Relaxed crystal structures

YZrTe2 (P-3m1), relaxed in r2SCAN+rVV10:
{"group": "P-3m1", "cell": {"a": 3.926, "c": 7.901}, "sites": [["Y", "1a", 0, 0, 0], ["Zr", "1b", 0, 0, 0.5], ["Te", "2d", "1/3", "2/3", 0.2625]]}

Y3Si2Te2 (P-6m2), relaxed in r2SCAN+rVV10:
{"group": "P-6m2", "cell": {"a": 4.092, "c": 11.943}, "sites": [["Y", "1a", 0, 0, 0], ["Y", "2g", 0, 0, 0.3444], ["Te", "2h", "1/3", "2/3", 0.1681], ["Si", "1d", "1/3", "2/3", 0.5], ["Si", "1f", "2/3", "1/3", 0.5]]}

Y3Co2Te2 (P-3m1), relaxed in r2SCAN+rVV10:
{"group": "P-3m1", "cell": {"a": 4.039, "c": 11.971}, "sites": [["Y", "1a", 0, 0, 0], ["Y", "2c", 0, 0, 0.3474], ["Te", "2d", "1/3", "2/3", 0.164], ["Co", "2d", "1/3", "2/3", 0.5059]]}

Y5C2Te3 (P63/mmc), relaxed in r2SCAN+rVV10:
{"group": "P6_3/mmc", "cell": {"a": 3.902, "c": 35.697}, "sites": [["Y", "2a", 0, 0, 0], ["Y", "4e", 0, 0, 0.1184], ["Y", "4f", "1/3", "2/3", 0.1902], ["C", "4f", "2/3", "1/3", 0.1529], ["Te", "4f", "1/3", "2/3", 0.0561], ["Te", "2b", 0, 0, 0.25]]}

Y5C2Te3 (P-6m2), relaxed in r2SCAN+rVV10:
{"group": "P-6m2", "cell": {"a": 3.89, "c": 17.962}, "sites": [["Y", "1a", 0, 0, 0], ["Y", "2g", 0, 0, 0.2367], ["Y", "2h", "1/3", "2/3", 0.3806], ["C", "2i", "2/3", "1/3", 0.3073], ["Te", "2h", "1/3", "2/3", 0.1145], ["Te", "1b", 0, 0, 0.5]]}

YSc2Te3 (P63/mmc), relaxed in r2SCAN+rVV10:
{"group": "P6_3/mmc", "cell": {"a": 3.988, "c": 23.15}, "sites": [["Y", "2a", 0, 0, 0], ["Sc", "4e", 0, 0, 0.1689], ["Te", "4f", "1/3", "2/3", 0.0872], ["Te", "2c", "1/3", "2/3", 0.25]]}

Y2HTe (P63mc), relaxed in r2SCAN+rVV10:
{"group": "P6_3mc", "cell": {"a": 3.933, "c": 13.844}, "sites": [["Y", "2b", "1/3", "2/3", 0.098], ["Y", "2b", "1/3", "2/3", 0.4023], ["Te", "2a", 0, 0, 0.2496], ["H", "2b", "1/3", "2/3", 0.5635]]}

Y3Ga2Te2 (P-6m2), relaxed in r2SCAN+rVV10:
{"group": "P-6m2", "cell": {"a": 4.14, "c": 12.117}, "sites": [["Y", "1a", 0, 0, 0], ["Y", "2g", 0, 0, 0.3342], ["Te", "2h", "1/3", "2/3", 0.1661], ["Ga", "1d", "1/3", "2/3", 0.5], ["Ga", "1f", "2/3", "1/3", 0.5]]}
